Relaxed point defects in MoSnFe (F-43m)

Each is one defect in a periodic cell, named by the atoms that it adds and removes. Nearby atoms may have rearranged, and its site needn't be the most stable one. Unless it was free, the lattice is the bulk crystal's, which may come from another functional.

One interstitial Sn atom (Fe16Mo16Sn17, charge +5, atomic moments summing to 1.1 μB), loosely relaxed in r2SCAN:
49
Lattice="-5.8442 5.8442 -5.8442 5.8442 5.8442 -5.8442 -5.8442 -5.8442 -5.8442" pbc="T T T"
Sn -5.884 5.793 -14.647
Fe -4.41 4.349 -13.185
Sn -5.885 2.915 -11.714
Mo -2.962 2.937 -11.708
Sn -0.048 2.915 -11.726
Sn -2.936 5.816 -11.746
Sn -3.066 0.11 -11.609
Sn 0.078 8.629 -11.571
Fe -1.51 4.355 -10.257
Fe -4.367 7.319 -10.309
Fe -4.465 1.473 -10.209
Sn -8.896 2.747 -8.914
Sn -5.765 5.919 -8.941
Mo 2.8 5.882 -8.872
Mo -8.803 -0.08 -8.808
Sn -5.891 -0.055 -8.787
Mo -2.962 -0.032 -8.765
Mo -5.782 2.794 -8.845
Sn -2.937 2.901 -8.77
Mo -0.051 2.871 -8.798
Mo -2.927 5.815 -8.813
Sn -0.041 5.783 -8.782
Sn -2.94 8.735 -8.782
Sn 2.908 8.727 -8.773
Mo -0.023 8.718 -8.738
Fe -4.412 -1.495 -7.34
Fe -1.47 1.434 -7.338
Fe -7.306 1.463 -7.332
Fe -4.473 4.347 -7.341
Fe 1.498 4.346 -7.344
Sn -7.333 4.353 -7.333
Fe -1.47 7.268 -7.334
Mo -2.963 -2.956 -5.915
Mo -5.869 -0.048 -5.88
Sn -2.94 -0.037 -5.897
Mo -0.022 -0.009 -5.936
Mo -2.93 2.882 -5.863
Sn -0.044 2.925 -5.888
Sn -2.944 5.799 -5.905
Mo -0.062 5.838 -5.872
Mo -5.782 -5.776 -5.826
Mo 2.794 2.818 -5.806
Fe -4.462 -4.456 -4.465
Fe -1.512 -1.495 -4.395
Fe -4.363 1.378 -4.372
Fe -1.512 4.351 -4.417
Fe 4.33 4.358 -4.44
Mo -0.026 2.908 -2.947
Fe -1.462 1.394 -1.496

Mo in place of one Fe atom (Fe15Mo17Sn16, charge +2, atomic moments summing to 2.2 μB), loosely relaxed in r2SCAN:
48
Lattice="-5.8442 5.8442 -5.8442 5.8442 5.8442 -5.8442 -5.8442 -5.8442 -5.8442" pbc="T T T"
Mo -2.918 5.82 -14.579
Fe -4.415 4.359 -13.129
Fe -1.449 7.318 -13.124
Sn -2.911 0.008 -11.68
Sn -5.879 2.904 -11.674
Mo -2.966 2.923 -11.702
Sn -0.081 2.968 -11.739
Sn -2.947 5.852 -11.702
Mo -0.022 5.863 -11.707
Sn 0.001 8.775 -11.674
Fe -4.39 1.455 -10.235
Mo 1.443 1.459 -10.23
Fe -1.504 4.405 -10.242
Fe 1.451 7.301 -10.233
Sn -5.879 0.016 -8.785
Mo -2.966 -0.006 -8.762
Mo -5.846 2.93 -8.756
Sn -2.926 2.912 -8.781
Mo -2.923 5.836 -8.788
Sn -0.001 5.831 -8.788
Mo 2.918 5.87 -8.76
Mo -0.03 8.748 -8.754
Sn 2.889 8.78 -8.783
Sn -0.081 -0.049 -8.72
Mo -0.037 2.955 -8.731
Sn 2.967 2.989 -8.701
Fe -4.413 -1.436 -7.333
Fe -1.506 1.451 -7.288
Fe -4.395 4.358 -7.336
Fe 1.455 4.415 -7.281
Fe -1.448 7.294 -7.346
Fe 4.338 7.317 -7.339
Mo -2.918 -2.898 -5.879
Mo -2.922 2.894 -5.858
Sn 0.003 2.903 -5.859
Mo -5.869 5.805 -5.888
Sn -2.862 5.774 -5.914
Mo 0.013 5.834 -5.861
Sn -2.946 -0.015 -5.835
Mo -0.023 -0.015 -5.833
Mo 2.924 2.927 -5.827
Fe -1.448 -1.434 -4.374
Fe 1.451 1.456 -4.387
Fe -1.445 4.346 -4.4
Fe 4.341 4.352 -4.377
Sn -0.002 0.016 -2.915
Mo -0.031 2.934 -2.937
Sn 2.889 2.911 -2.914

Mo in place of one Fe atom (Fe15Mo17Sn16, charge +1, atomic moments summing to 1.1 μB), loosely relaxed in r2SCAN:
48
Lattice="-5.8442 5.8442 -5.8442 5.8442 5.8442 -5.8442 -5.8442 -5.8442 -5.8442" pbc="T T T"
Mo -5.87 2.91 -14.595
Sn -2.953 2.938 -14.622
Mo -2.929 5.815 -14.59
Fe -4.412 4.351 -13.122
Fe -1.451 7.32 -13.129
Sn -0.079 2.988 -11.758
Sn -2.916 0.014 -11.68
Sn -5.884 2.901 -11.674
Mo -2.968 2.937 -11.703
Mo -5.861 5.817 -11.67
Sn -2.941 5.852 -11.711
Sn 0.003 8.759 -11.666
Fe -4.395 1.459 -10.231
Mo 1.421 1.453 -10.235
Fe -1.501 4.408 -10.24
Fe -4.379 7.298 -10.233
Mo -5.87 -2.895 -8.791
Sn -2.951 -2.936 -8.751
Sn -5.887 0.017 -8.786
Mo -2.97 -0.022 -8.758
Mo -5.841 2.937 -8.764
Sn -2.925 2.914 -8.775
Mo -2.922 5.84 -8.8
Sn 0.002 5.84 -8.793
Mo 2.919 5.863 -8.764
Sn -0.082 -0.061 -8.704
Mo -0.031 2.965 -8.729
Sn 2.967 2.982 -8.71
Fe -4.408 -1.429 -7.344
Fe -1.507 1.447 -7.285
Fe -4.41 4.365 -7.321
Fe 1.442 4.408 -7.281
Fe -1.447 7.295 -7.344
Fe 4.34 7.324 -7.342
Mo -2.927 -2.892 -5.875
Mo -5.859 0.014 -5.867
Sn 0.006 2.888 -5.853
Mo -5.879 5.79 -5.882
Sn -2.856 5.786 -5.91
Mo 0.015 5.818 -5.864
Sn -2.943 -0.017 -5.838
Mo -2.916 2.901 -5.847
Mo 2.925 2.939 -5.819
Fe -1.449 -1.433 -4.374
Fe -4.38 1.453 -4.389
Fe -1.446 4.341 -4.403
Fe 4.338 4.345 -4.377
Sn -0.001 0.028 -2.92

Mo in place of one Fe atom (Fe15Mo17Sn16, charge +3, atomic moments summing to 1 μB), loosely relaxed in r2SCAN:
48
Lattice="-5.8442 5.8442 -5.8442 5.8442 5.8442 -5.8442 -5.8442 -5.8442 -5.8442" pbc="T T T"
Mo -2.909 5.806 -14.584
Fe -4.387 4.36 -13.131
Sn -2.899 0.006 -11.685
Sn -5.865 2.907 -11.68
Mo -2.95 2.933 -11.689
Sn -0.066 2.977 -11.747
Mo -5.844 5.832 -11.67
Sn -2.929 5.854 -11.704
Mo -10.222 1.454 -10.233
Fe -4.378 1.456 -10.235
Fe -7.273 4.411 -10.221
Fe -1.49 4.408 -10.238
Fe -4.376 7.299 -10.232
Fe -1.488 10.19 -10.226
Sn -5.863 0.011 -8.781
Mo -2.944 -0.009 -8.766
Mo -5.828 2.937 -8.764
Sn -2.911 2.914 -8.775
Mo -2.912 5.836 -8.79
Sn 0.011 5.835 -8.789
Mo -0.014 8.755 -8.767
Sn -0.069 -0.056 -8.712
Mo -0.016 2.957 -8.742
Fe -4.383 -1.437 -7.328
Fe -7.278 1.471 -7.285
Fe -1.492 1.455 -7.283
Fe -4.391 4.365 -7.33
Fe 1.455 4.408 -7.29
Fe -1.428 7.296 -7.346
Mo -2.906 -2.886 -5.869
Sn 0.017 2.903 -5.858
Mo -5.847 5.795 -5.874
Sn -2.846 5.786 -5.906
Mo 0.024 5.829 -5.855
Mo -5.845 0.012 -5.848
Sn -2.924 -0.013 -5.838
Sn -5.832 2.926 -5.834
Mo -2.909 2.908 -5.845
Mo 2.927 2.928 -5.823
Fe -4.376 1.457 -4.393
Fe -1.43 4.345 -4.394
Sn -2.865 -2.865 -2.869
Mo -2.918 0.011 -2.929
Sn 0.013 0.018 -2.918
Sn -2.936 2.931 -2.935
Mo -0.005 2.937 -2.948
Sn 2.906 2.91 -2.912
Fe -1.487 1.471 -1.496

Fe in place of one Mo atom (Fe17Mo15Sn16, charge -1, atomic moments summing to 3 μB), loosely relaxed in r2SCAN:
48
Lattice="-5.8442 5.8442 -5.8442 5.8442 5.8442 -5.8442 -5.8442 -5.8442 -5.8442" pbc="T T T"
Fe -5.847 5.838 -17.511
Sn -5.844 5.841 -14.653
Fe -4.386 4.385 -13.159
Mo -8.766 2.916 -11.688
Sn -5.842 2.924 -11.689
Mo -2.921 2.913 -11.702
Sn -2.92 5.842 -11.695
Fe -4.386 1.446 -10.243
Fe -10.188 1.49 -10.215
Fe -1.464 4.368 -10.234
Fe -4.389 7.295 -10.225
Mo -8.766 0.002 -8.78
Sn -5.845 -0.006 -8.769
Mo -2.924 -0.019 -8.779
Mo -5.852 2.914 -8.769
Sn -2.921 2.896 -8.783
Mo -0.008 2.919 -8.767
Sn -5.846 5.839 -8.751
Mo -2.923 5.832 -8.762
Sn 0 5.839 -8.776
Mo 2.922 5.848 -8.764
Mo 0.003 8.758 -8.768
Sn 2.927 2.932 -8.747
Sn -2.933 8.736 -8.743
Fe -4.39 -1.472 -7.307
Fe -7.295 1.462 -7.309
Fe -1.453 1.455 -7.312
Fe -4.352 4.364 -7.339
Fe 1.46 4.391 -7.302
Fe -1.454 7.286 -7.296
Mo -5.845 0.005 -5.851
Sn -2.926 0.001 -5.851
Mo -0.001 0.001 -5.862
Mo -2.926 2.929 -5.857
Sn -5.843 2.955 -5.851
Sn -2.946 5.838 -5.851
Sn 2.955 5.847 -5.854
Sn -5.848 -2.944 -5.848
Sn -0.004 2.922 -5.845
Mo 2.918 2.924 -5.838
Mo 0.005 5.844 -5.849
Fe -1.466 -1.461 -4.376
Fe -4.39 1.465 -4.396
Fe 4.33 4.339 -4.356
Fe -1.469 4.389 -4.396
Sn -2.93 2.931 -2.94
Mo 0.007 2.92 -2.927
Fe -1.48 1.48 -1.492

Fe in place of one Sn atom (Fe17Mo16Sn15, charge +2, atomic moments summing to 2 μB), loosely relaxed in r2SCAN:
48
Lattice="-5.8442 5.8442 -5.8442 5.8442 5.8442 -5.8442 -5.8442 -5.8442 -5.8442" pbc="T T T"
Mo -5.85 2.921 -14.598
Sn -2.932 2.924 -14.602
Sn -5.83 5.853 -14.623
Fe -7.318 1.447 -13.132
Fe -1.468 1.446 -13.133
Fe -4.399 4.387 -13.126
Sn -8.793 0.001 -11.669
Mo -5.862 0 -11.677
Sn -5.871 2.929 -11.664
Mo -2.93 2.918 -11.669
Sn 0.003 2.904 -11.679
Mo -5.828 5.847 -11.701
Sn -2.902 5.847 -11.693
Mo -2.92 8.76 -11.703
Sn -0.008 8.755 -11.682
Fe -7.309 -1.455 -10.23
Fe -4.404 1.452 -10.225
Fe -1.454 4.376 -10.226
Fe -4.395 7.277 -10.231
Fe 1.45 7.286 -10.232
Fe -7.426 4.258 -10.109
Mo -8.755 0.021 -8.762
Sn -5.851 -0.01 -8.756
Sn -2.929 2.912 -8.756
Mo -0.019 2.931 -8.773
Mo -2.944 5.826 -8.757
Sn -0.013 5.843 -8.754
Mo -2.922 -0.007 -8.745
Mo -5.838 2.898 -8.743
Fe 2.889 2.895 -8.716
Mo 2.895 5.833 -8.748
Fe -7.371 1.532 -7.378
Fe 1.517 4.308 -7.38
Fe -4.395 -1.454 -7.291
Fe -1.461 1.438 -7.289
Fe -4.398 4.386 -7.296
Mo 5.824 5.834 -5.852
Mo -2.938 -2.937 -5.833
Mo -5.832 -0.021 -5.839
Sn -2.901 -0.031 -5.811
Mo -2.929 2.909 -5.846
Sn 0.002 2.925 -5.84
Sn 2.897 5.828 -5.838
Fe 4.384 4.386 -4.389
Fe -4.298 -4.291 -4.298
Sn -0.034 -0.025 -2.933
Mo -0.001 2.909 -2.908
Sn 2.911 2.916 -2.923

Fe in place of one Sn atom (Fe17Mo16Sn15, charge -2, atomic moments summing to 4 μB), relaxed in r2SCAN:
48
Lattice="-5.8442 5.8442 -5.8442 5.8442 5.8442 -5.8442 -5.8442 -5.8442 -5.8442" pbc="T T T"
Fe -4.389 4.387 -13.149
Sn -8.791 0.008 -11.688
Mo -5.87 0.02 -11.676
Sn -5.845 2.937 -11.687
Mo -2.923 2.924 -11.686
Sn -0.001 2.916 -11.688
Sn -2.914 5.853 -11.7
Fe -4.386 1.451 -10.243
Fe 1.503 1.514 -10.178
Fe -7.353 4.334 -10.181
Fe -1.466 4.398 -10.248
Sn -5.846 0.004 -8.759
Mo -2.923 0.004 -8.771
Sn -0.002 0 -8.778
Mo -8.767 0.063 -8.772
Fe -8.765 2.921 -8.767
Mo -5.9 2.92 -8.771
Sn -2.917 2.918 -8.771
Mo 0.062 2.92 -8.77
Sn -5.843 5.839 -8.778
Mo -2.922 5.833 -8.771
Sn 0 5.837 -8.76
Sn -2.917 8.763 -8.769
Mo 0.005 8.764 -8.77
Fe -7.35 1.513 -7.36
Fe 1.51 4.327 -7.366
Fe -4.39 -1.456 -7.307
Fe -1.458 1.447 -7.295
Fe -4.381 4.39 -7.304
Fe -1.45 7.293 -7.297
Mo 0.014 0.02 -5.86
Sn -5.844 2.916 -5.852
Mo -2.922 2.924 -5.856
Sn 0 2.937 -5.851
Mo 2.922 2.923 -5.91
Sn 2.899 5.84 -5.855
Mo 5.816 5.833 -5.86
Mo -2.923 -2.921 -5.778
Mo -5.832 -0.012 -5.832
Sn -2.913 -0.006 -5.843
Fe -4.395 1.453 -4.395
Fe 1.45 1.454 -4.397
Fe -1.457 4.398 -4.4
Fe 4.386 4.395 -4.404
Mo -2.921 -0.064 -2.928
Sn -2.916 2.92 -2.927
Mo 0.004 2.921 -2.925
Fe -1.451 1.447 -1.454

Fe in place of one Sn atom (Fe17Mo16Sn15, charge +3, atomic moments summing to 0.9 μB), loosely relaxed in r2SCAN:
48
Lattice="-5.8442 5.8442 -5.8442 5.8442 5.8442 -5.8442 -5.8442 -5.8442 -5.8442" pbc="T T T"
Mo -5.849 2.925 -14.601
Mo -2.899 5.84 -14.583
Fe -7.323 1.459 -13.124
Fe -4.393 4.402 -13.131
Sn -8.83 0.005 -11.653
Mo -2.93 2.915 -11.666
Sn 0.004 2.871 -11.663
Sn -5.863 2.959 -11.662
Sn -2.876 5.85 -11.684
Mo -5.791 5.877 -11.739
Sn -0.014 8.725 -11.681
Mo -5.912 0.038 -11.647
Fe -4.404 7.276 -10.253
Fe -7.302 -1.445 -10.229
Fe -4.411 1.448 -10.225
Fe -1.449 4.38 -10.225
Fe 1.441 7.271 -10.23
Fe -7.469 4.213 -10.089
Mo -2.925 -0.003 -8.754
Sn 0.021 0.024 -8.815
Sn -2.931 2.915 -8.756
Sn -5.88 5.804 -8.814
Mo -2.935 5.832 -8.755
Sn 2.913 8.758 -8.761
Sn -5.842 -0.018 -8.726
Mo -5.841 2.882 -8.742
Mo -0.021 2.947 -8.745
Fe 2.914 2.914 -8.677
Sn -0.018 5.847 -8.727
Mo 2.883 5.832 -8.741
Fe -7.391 1.536 -7.399
Fe 1.53 4.293 -7.399
Fe -4.38 -1.473 -7.279
Fe -1.449 1.445 -7.296
Fe -4.41 4.383 -7.295
Fe 4.378 7.271 -7.287
Mo -2.93 -2.93 -5.894
Mo 2.914 2.914 -5.876
Mo 5.776 5.797 -5.894
Mo -5.793 -0.054 -5.804
Sn -2.874 -0.02 -5.81
Mo -2.931 2.914 -5.84
Sn -0.002 2.948 -5.838
Sn 2.861 5.824 -5.84
Fe 4.388 4.396 -4.409
Fe -4.234 -4.229 -4.244
Sn 2.913 2.915 -2.957
Mo -0.013 2.903 -2.912

Fe in place of one Sn atom (Fe17Mo16Sn15, charge -1, atomic moments summing to 4.9 μB), loosely relaxed in r2SCAN:
48
Lattice="-5.8442 5.8442 -5.8442 5.8442 5.8442 -5.8442 -5.8442 -5.8442 -5.8442" pbc="T T T"
Fe -4.39 4.394 -13.144
Mo -2.923 8.762 -11.751
Sn -8.796 0.001 -11.684
Mo -5.883 0.023 -11.661
Sn -5.847 2.936 -11.692
Mo -2.922 2.917 -11.694
Sn -2.897 5.846 -11.694
Mo -5.813 5.866 -11.708
Mo -8.767 2.92 -11.631
Fe -4.392 1.451 -10.24
Fe 1.513 1.517 -10.173
Fe -7.353 4.327 -10.173
Fe -1.443 4.392 -10.239
Fe -4.391 7.293 -10.244
Fe -1.446 10.24 -10.245
Mo -2.924 0.012 -8.77
Sn -0.001 0.006 -8.777
Mo -8.769 0.063 -8.77
Mo -5.895 2.926 -8.774
Sn -2.924 2.927 -8.779
Mo 0.047 2.925 -8.778
Mo -2.922 5.84 -8.766
Mo 0.002 8.77 -8.774
Sn -5.849 0.008 -8.748
Sn 0.004 5.845 -8.747
Fe -7.369 1.523 -7.369
Fe 1.519 4.32 -7.372
Fe -4.392 -1.45 -7.298
Fe -1.464 1.459 -7.305
Fe -4.391 4.386 -7.305
Fe -1.46 7.292 -7.295
Fe 4.38 7.292 -7.298
Sn -5.843 -2.942 -5.85
Sn -5.848 2.904 -5.854
Mo -2.923 2.92 -5.865
Sn 0.003 2.934 -5.856
Sn 2.893 5.833 -5.851
Mo 5.806 5.817 -5.864
Mo -5.81 -0.028 -5.817
Sn -2.897 -0.007 -5.842
Fe -4.394 1.448 -4.4
Fe -1.444 4.397 -4.402
Fe -2.924 -2.92 -2.925
Mo -2.922 -0.056 -2.928
Sn -0.002 0.002 -2.933
Sn -2.921 2.926 -2.933
Mo 0 2.927 -2.931
Sn 2.923 2.926 -2.927

Sn in place of one Mo atom (Fe36Mo35Sn37, charge -2), relaxed in r2SCAN:
108
Lattice="0 -5.8442 11.6883 11.6883 0 5.8442 -5.8442 11.6883 0" pbc="T T T"
Sn 0 0.004 0.001
Fe 1.531 1.537 1.531
Fe -1.457 4.399 1.457
Sn -0.004 -0.002 2.943
Mo 2.916 0.018 2.921
Sn 5.839 0.009 2.925
Mo 0.025 2.921 2.919
Mo -2.918 5.843 2.914
Sn 0.003 5.849 2.925
Mo 2.928 5.866 2.932
Sn -2.932 8.774 2.914
Mo -0.002 8.775 2.925
Sn 2.956 2.966 2.964
Fe 1.455 -1.458 4.393
Fe -1.457 1.462 4.387
Fe 4.389 1.473 4.399
Fe 1.466 4.401 4.397
Fe -1.467 7.31 4.379
Fe 4.383 7.305 4.383
Fe 1.443 10.235 4.388
Sn 2.918 -0.001 5.845
Mo 5.824 -0.003 5.845
Sn 8.737 0 5.844
Mo -2.913 2.917 5.821
Sn 0.009 2.919 5.837
Sn 5.853 2.926 5.848
Mo 8.774 2.92 5.823
Sn -2.922 5.839 5.839
Mo 0.001 5.843 5.844
Mo 5.849 5.831 5.844
Sn 5.844 8.741 5.843
Mo -2.931 8.761 5.843
Sn -0.007 8.764 5.848
Mo 0.001 -0.006 5.854
Mo 2.928 2.923 5.861
Sn 2.925 5.852 5.854
Mo 2.923 8.769 5.866
Fe 4.368 -1.466 7.312
Fe 1.464 1.462 7.309
Fe 7.296 1.458 7.305
Fe -1.448 4.376 7.29
Fe 4.384 4.379 7.31
Fe -4.39 7.303 7.29
Fe 1.443 7.292 7.313
Fe 7.304 7.295 7.302
Fe 4.307 10.154 7.375
Sn -2.883 2.888 8.722
Mo -0.021 -2.93 8.768
Sn 2.904 -2.934 8.773
Sn 0.001 -0.007 8.762
Mo 2.921 -0.01 8.774
Sn 5.841 -0.008 8.767
Mo 8.766 -0.024 8.762
Mo 0.017 2.916 8.764
Sn 2.929 2.913 8.774
Mo 5.854 2.913 8.765
Sn 8.778 2.915 8.75
Mo -2.926 5.822 8.764
Sn -0.009 5.833 8.77
Mo 2.921 5.825 8.77
Sn 5.844 5.842 8.763
Sn 2.876 8.723 8.801
Mo -0.025 8.755 8.771
Mo 5.823 8.766 8.76
Fe 7.288 -1.469 10.236
Fe 1.46 -1.447 10.229
Fe -1.447 1.458 10.218
Fe 4.386 1.458 10.23
Fe -4.311 4.312 10.154
Fe 1.465 4.38 10.227
Fe 7.311 4.377 10.214
Fe -1.459 7.303 10.228
Fe 4.376 7.291 10.232
Sn -0.002 -2.893 11.686
Mo 2.916 -2.924 11.713
Sn 5.827 -2.92 11.691
Mo 8.759 -2.926 11.686
Sn -2.919 0.003 11.68
Mo 0.005 0.017 11.69
Sn 2.923 0.002 11.695
Mo 5.845 -0.003 11.69
Sn 8.763 -0.004 11.674
Mo -2.924 2.925 11.668
Sn -0.002 2.926 11.689
Mo 2.929 2.921 11.695
Sn 5.85 2.92 11.686
Sn -2.901 5.843 11.687
Mo 0.012 5.843 11.694
Sn 2.917 5.841 11.695
Mo 5.845 5.839 11.67
Sn 5.834 8.762 11.684
Fe 7.291 -4.375 13.139
Fe 10.222 -1.451 13.138
Fe 7.312 1.455 13.134
Fe -1.454 4.392 13.149
Fe 4.385 4.383 13.136
Fe 4.392 -1.443 13.158
Fe 1.466 1.475 13.155
Mo 5.843 -2.917 14.614
Sn 8.729 -2.887 14.572
Sn 5.848 0.014 14.609
Mo 8.77 0.001 14.604
Sn 2.925 2.94 14.62
Mo 5.867 2.928 14.613
Sn 5.843 5.843 14.581
Mo 2.926 5.861 14.616
Fe 10.155 -4.313 16.001
Fe 7.297 -1.449 16.065

One Mo vacancy (Fe36Mo35Sn36, charge -6), relaxed in r2SCAN:
107
Lattice="0 -5.8442 11.6883 11.6883 0 5.8442 -5.8442 11.6883 0" pbc="T T T"
Fe -1.429 4.39 1.421
Fe 1.603 1.623 1.616
Sn -0.003 -0.001 2.735
Sn 5.823 0.016 2.935
Mo 2.904 0.058 2.916
Mo 0.051 2.921 2.905
Mo -2.925 5.852 2.908
Sn -0.004 5.856 2.922
Sn -2.961 8.798 2.898
Mo -0.012 8.788 2.931
Sn 2.987 3.031 3.025
Mo 2.932 5.913 2.96
Fe -1.431 1.441 4.35
Fe 1.423 -1.425 4.382
Fe 4.413 1.504 4.427
Fe 1.469 4.448 4.427
Fe -1.492 7.33 4.367
Fe 4.4 7.347 4.427
Fe 1.446 10.277 4.426
Mo 0.007 -0.011 5.773
Sn 2.945 0 5.839
Mo 5.898 0.016 5.849
Sn 8.939 0.006 5.849
Mo -2.899 2.909 5.783
Sn 0.027 2.905 5.818
Mo 8.783 2.923 5.792
Sn -2.933 5.842 5.841
Mo -2.951 8.763 5.844
Mo 2.95 2.937 5.892
Sn 5.873 2.972 5.871
Mo 0.001 5.841 5.851
Sn 2.935 5.876 5.886
Mo 5.85 5.919 5.861
Sn -0.017 8.772 5.852
Mo 2.921 8.788 5.908
Sn 5.841 8.957 5.856
Fe 4.341 -1.489 7.34
Fe 7.312 1.433 7.282
Fe 1.486 1.465 7.311
Fe -1.431 4.37 7.253
Fe 4.376 4.384 7.346
Fe -4.436 7.27 7.305
Fe 1.396 7.273 7.328
Fe 7.271 7.314 7.282
Fe 4.221 10.077 7.463
Sn 0.012 -0.032 8.722
Mo 8.768 -0.049 8.745
Sn -2.832 2.849 8.664
Sn 8.797 2.909 8.718
Sn 2.856 -2.962 8.792
Mo 5.768 -2.952 8.785
Mo -0.065 -2.945 8.77
Mo 2.918 -0.033 8.781
Sn 5.84 -0.011 8.763
Mo 0.034 2.891 8.757
Sn 2.942 2.895 8.801
Mo 5.87 2.916 8.777
Mo -2.948 5.788 8.776
Sn -0.037 5.811 8.79
Mo 2.904 5.804 8.805
Sn 5.841 5.857 8.801
Sn 2.806 8.674 8.846
Mo 5.775 8.777 8.76
Fe -4.238 4.235 10.079
Fe -1.429 1.426 10.196
Fe 4.392 1.451 10.247
Fe 1.455 4.355 10.234
Fe 7.326 4.359 10.203
Fe 1.427 -1.466 10.262
Fe 7.249 -1.483 10.257
Fe -1.507 7.269 10.254
Fe 4.339 7.269 10.267
Sn 8.763 -0.004 11.64
Mo -2.939 2.933 11.633
Sn -0.006 -3.102 11.686
Mo 2.888 -2.932 11.749
Sn 5.779 -2.925 11.7
Mo 8.724 -2.932 11.689
Mo -0.002 -0.062 11.678
Sn -2.92 0.014 11.681
Sn 2.908 0 11.708
Mo 5.836 -0.001 11.693
Sn -0.019 2.893 11.696
Mo 2.923 2.922 11.729
Sn 5.848 2.931 11.7
Sn -3.122 5.841 11.696
Mo -0.082 5.833 11.705
Sn 2.866 5.829 11.727
Sn 5.823 8.759 11.679
Mo 5.824 5.842 11.753
Fe 7.25 -4.361 13.141
Fe 10.202 -1.445 13.109
Fe 7.322 1.443 13.106
Fe -1.477 4.417 13.126
Fe 4.399 -1.409 13.181
Fe 1.482 1.502 13.186
Fe 4.403 4.416 13.165
Sn 8.677 -2.841 14.534
Mo 5.832 -2.887 14.629
Mo 8.772 0.004 14.583
Sn 5.845 0.056 14.621
Mo 5.896 2.95 14.628
Mo 2.918 5.898 14.637
Sn 2.935 2.981 14.658
Sn 5.833 5.845 14.795
Fe 10.074 -4.233 15.929
Fe 7.288 -1.411 16.059

Fe in place of one Mo atom (Fe37Mo35Sn36, charge -2, atomic moments summing to 4 μB), relaxed in r2SCAN:
108
Lattice="0 -5.8442 11.6883 11.6883 0 5.8442 -5.8442 11.6883 0" pbc="T T T"
Fe -1.45 4.383 1.448
Fe 1.502 1.505 1.496
Sn 0.002 0 2.869
Mo 2.92 0.01 2.919
Sn 5.84 0.004 2.923
Mo 0.008 2.92 2.918
Sn 2.935 2.95 2.948
Mo -2.924 5.845 2.916
Sn -0.002 5.847 2.921
Mo 2.928 5.861 2.932
Sn -2.935 8.771 2.913
Mo 0.002 8.767 2.93
Fe 1.451 -1.45 4.381
Fe -1.451 1.459 4.371
Fe 4.39 1.475 4.389
Fe 1.463 4.4 4.394
Fe -1.471 7.314 4.375
Fe 4.394 7.312 4.394
Fe 1.454 10.244 4.397
Mo 0.006 -0.006 5.822
Sn 2.93 -0.001 5.841
Mo 5.863 0.001 5.842
Sn 8.82 0 5.845
Mo -2.913 2.915 5.823
Sn 0.009 2.915 5.836
Sn 5.849 2.935 5.849
Mo 8.765 2.918 5.824
Sn -2.924 5.842 5.838
Mo 0.003 5.842 5.843
Mo 5.849 5.862 5.847
Mo -2.929 8.762 5.844
Sn -0.006 8.766 5.846
Sn 5.847 8.819 5.849
Mo 2.93 2.922 5.858
Sn 2.926 5.851 5.853
Mo 2.923 8.769 5.871
Fe 4.367 -1.473 7.316
Fe 1.468 1.462 7.305
Fe 7.303 1.45 7.294
Fe -1.451 4.378 7.286
Fe 4.377 4.38 7.315
Fe -4.4 7.295 7.298
Fe 1.44 7.292 7.311
Fe 7.297 7.298 7.299
Fe 4.322 10.17 7.365
Sn -2.89 2.895 8.73
Sn 8.772 2.913 8.748
Mo -0.016 -2.931 8.763
Sn 2.9 -2.938 8.772
Sn 0.002 -0.011 8.751
Mo 2.921 -0.015 8.77
Sn 5.841 -0.008 8.76
Mo 8.765 -0.02 8.762
Mo 0.015 2.909 8.765
Sn 2.929 2.909 8.778
Mo 5.853 2.913 8.767
Mo -2.921 5.828 8.763
Sn -0.009 5.83 8.772
Mo 2.919 5.823 8.776
Sn 5.841 5.84 8.775
Sn 2.883 8.728 8.797
Mo -0.02 8.753 8.771
Mo 5.827 8.76 8.765
Fe 1.452 -1.46 10.236
Fe 7.286 -1.467 10.232
Fe -1.449 1.451 10.216
Fe 4.39 1.454 10.233
Fe -4.323 4.334 10.178
Fe 1.462 4.376 10.229
Fe 7.313 4.373 10.217
Fe -1.47 7.298 10.232
Fe 4.371 7.291 10.24
Sn 0.001 -2.968 11.687
Mo 2.919 -2.927 11.7
Sn 5.828 -2.921 11.69
Mo 8.755 -2.927 11.688
Sn -2.921 0 11.681
Mo 0.004 -0.018 11.686
Sn 2.918 0 11.694
Mo 5.844 -0.002 11.687
Sn 8.766 -0.003 11.67
Mo -2.92 2.916 11.673
Sn -0.001 2.912 11.691
Mo 2.931 2.919 11.704
Sn 5.848 2.924 11.691
Sn -2.963 5.844 11.691
Mo -0.012 5.843 11.693
Sn 2.91 5.838 11.7
Mo 5.841 5.841 11.707
Sn 5.836 8.765 11.682
Fe 7.287 -4.377 13.14
Fe 10.218 -1.454 13.132
Fe 7.312 1.452 13.133
Fe -1.467 4.391 13.144
Fe 4.382 -1.452 13.157
Fe 1.473 1.475 13.165
Fe 4.391 4.39 13.152
Mo 5.839 -2.917 14.613
Sn 8.734 -2.894 14.579
Sn 5.845 0.01 14.608
Mo 8.768 -0.002 14.599
Sn 2.931 2.941 14.631
Mo 5.864 2.924 14.616
Mo 2.925 5.863 14.62
Sn 5.844 5.842 14.663
Fe 10.174 -4.324 16.019
Fe 7.297 -1.448 16.064
Fe 5.834 5.83 17.52
